Trigonal Ni3Ag2AuIn6 from first principles

Ni3Ag2AuIn6 was modelled from NiAuIn2 (P-3m1; itself a constructed crystal) by replacing 66.7% of the Au by Ag in an ordered pattern.

We optimised the atoms and lattice with plane-wave r2SCAN, keeping the symmetry. For comparison we relaxed it with PBEsol and the machine-learned potential PET-OMat-S.

Computing times, on virtual CPUs of a shared AMD EPYC server
Method | k-points | One run
r2SCAN | 6×6×6 | 2.2 min on 1 CPU
PBEsol | 6×6×6 | 66 s on 1 CPU
PET-OMat-S | n/a | under 1 s on 1 CPU
One run is the wall time to compute the 12-atom cell from scratch, at fixed geometry with those k-points, plus any analysis of its bands, orbitals and charges, which differs between methods.

The properties listed below are for a state with no moment on Ni. The density of states is a broadened average over interpolated bands, and can be 20% or more from the value at the Fermi level itself.

The crystal is trigonal (R-3). Its primitive cell in POSCAR format:
Ni3Ag2AuIn6
1.0
4.1839 0 5.229
-2.092 3.6234 5.229
-2.092 -3.6234 5.229
Ni In Ag Au
3 6 2 1
Direct
0.9996 0.9996 0.9996
0.3333 0.3333 0.3333
0.6671 0.6671 0.6671
0.0674 0.402 0.7341
0.402 0.7341 0.0674
0.7341 0.0674 0.402
0.5993 0.2647 0.9326
0.9326 0.5993 0.2647
0.2647 0.9326 0.5993
0.1663 0.1663 0.1663
0.5003 0.5003 0.5003
0.8333 0.8333 0.8333

At 0 K, r2SCAN finds no imaginary vibration at the zone centre.

Property | r2SCAN | PBEsol | PET-OMat-S
Formation energy (eV/atom) | −0.093 | −0.077 | −0.074
Volume per atom (Å³) | 19.82 | 19.39 | 20.62
Bulk modulus (GPa) | n/a | 92 | 66
Density of states within 0.4 eV of E_F (states/eV per atom) | 0.45 | 0.47 | n/a
Shear modulus (GPa) | n/a | 26 | 21
Debye temperature from elasticity (K) | n/a | 210 | 191

It has no band gap in r2SCAN, and the states at the Fermi level are mainly In p and Ni d.